Relaxed surfaces of SAl4C2Se (P3m1)

Miller indices refer to the conventional cell with roughly a = 3.5 Å, c = 12.3 Å. A slab's termination, or an adsorbate's site, needn't be the most stable one. Unless it was free, the lattice is the bulk crystal's, which may come from another functional.

A (0001) slab (4 Al, 2 C, 1 S and 1 Se atoms), relaxed in r2SCAN with the first 4 atoms held:
8
Lattice="3.5363 0 0 -1.7681 3.0625 0 0 0 22.4863" pbc="T T F"
C 0 2.042 9.942
Al 1.768 1.021 10.27
Al 0 2.042 12.04
C 1.768 1.021 12.365
S 1.768 1.021 6.96
Al 0 2.042 8.021
Al 1.768 1.021 14.287
Se 0 2.042 15.526

A (11-20) slab (24 Al, 12 C, 6 S and 6 Se atoms), relaxed in r2SCAN:
48
Lattice="6.125 0 0 0 12.1784 0 0 0 22.7607" pbc="T T F"
Se 1.792 9.152 6.27
S 4.236 2.105 6.636
Al 3.969 8.56 6.938
Al 2.182 2.78 7.117
C 2.023 4.609 7.142
C 4.117 6.744 7.139
Al 2.117 6.566 7.203
Al 4.01 4.8 7.264
Se 5.02 10.075 8.472
S 1.079 1.491 8.642
Al 0.988 8.828 8.555
Al 5.142 2.568 8.675
Al 1.002 4.835 8.837
Al 5.143 6.582 8.831
C 1.002 6.935 8.842
C 5.149 4.474 8.873
Se 1.981 10.113 10.396
S 4.12 1.477 10.466
Al 2.076 2.552 10.508
C 2.066 4.48 10.532
Al 4.081 4.81 10.541
Al 2.061 6.636 10.528
C 4.082 6.966 10.53
Al 4.063 8.891 10.474
C 5.129 4.48 12.229
Al 1.018 4.81 12.219
Al 5.123 6.636 12.233
C 1.02 6.966 12.231
S 1.058 1.477 12.295
Al 5.139 2.552 12.253
Al 1.001 8.891 12.287
Se 5.043 10.113 12.365
C 2.086 4.474 13.888
Al 4.065 4.835 13.923
Al 2.08 6.582 13.929
C 4.065 6.935 13.918
S 4.142 1.491 14.119
Al 2.079 2.568 14.086
Al 4.05 8.828 14.206
Se 1.958 10.075 14.288
Al 0.948 4.8 15.496
Al 5.245 2.78 15.644
C 5.086 4.609 15.619
Al 5.18 6.566 15.558
C 1.055 6.744 15.621
Al 0.906 8.56 15.823
S 1.174 2.105 16.125
Se 4.855 9.152 16.491

A (10-12) slab (16 Al, 8 C, 4 S and 4 Se atoms), relaxed in r2SCAN with the first 10 atoms held:
32
Lattice="3.5363 0 0 0 13.6319 0 0 0 25.8553" pbc="T T F"
Al 0 4.041 11.501
Al 1.768 2.001 11.618
Al 1.768 12.706 12.432
C 1.768 3.872 12.56
S 0 11.3 12.867
Se 0 7.155 13.068
C 1.768 0.79 13.295
Al 1.768 5.59 13.423
Al 1.768 2.665 14.237
Al 0 0.625 14.354
S 0 0.582 7.239
Al 1.768 2.033 7.211
C 1.768 3.661 8.039
Al 0 3.431 8.967
Al 1.768 5.396 9.058
Se 1.768 8.072 9.38
Al 0 0.466 9.685
C 0 5.221 9.951
S 1.768 12.684 10.067
C 0 2.142 10.588
Al 0 7.048 10.572
Al 0 11.256 15.214
C 0 2.505 15.284
Se 1.768 5.718 15.928
C 0 13.056 15.886
S 1.768 10.314 16.227
Al 0 4.139 16.261
Al 1.768 12.859 16.744
Al 0 1.189 16.905
C 1.768 0.917 17.823
Al 1.768 2.467 18.789
Se 0 4.063 18.884

A (01-13) slab (20 Al, 10 C, 5 S and 5 Se atoms), relaxed in r2SCAN with the first 24 atoms held:
40
Lattice="3.5363 0 0 -1.7681 15.2553 0 0 0 29.6733" pbc="T T F"
Al 1.768 2.657 11.48
Al 0 7.709 11.505
Se 1.768 12.337 11.85
C 1.768 8.584 12.124
C 0 6.034 12.768
S 0 2.424 12.934
Al 1.768 6.912 13.385
Al 0 11.963 13.411
Al 0 4.501 13.925
Al 1.768 9.554 13.949
Se 0 14.181 14.294
C 0 10.428 14.569
C 1.768 7.879 15.213
S 1.768 4.269 15.379
Al 0 8.756 15.83
Al 1.768 13.807 15.856
Al 1.768 6.346 16.37
Al 0 11.398 16.394
Se 0 0.771 16.739
C 1.768 12.272 17.013
C 0 9.723 17.658
S 0 6.113 17.824
Al 1.768 0.396 18.3
Al 1.768 10.6 18.275
Se 1.768 7.166 6.942
Al 0 7.89 8.341
Se 0 10.218 9.184
Al 1.768 5.889 9.28
C 0 6.664 9.821
C 1.768 4.213 10.445
Al 1.768 10.049 10.853
Al 0 5.01 11.017
Al 1.768 13.297 18.765
Al 0 8.236 18.887
C 0 14.082 19.33
C 1.768 11.634 19.956
S 1.768 8.133 20.386
Al 0 12.37 20.477
Al 1.768 10.307 21.348
S 0 10.852 22.612
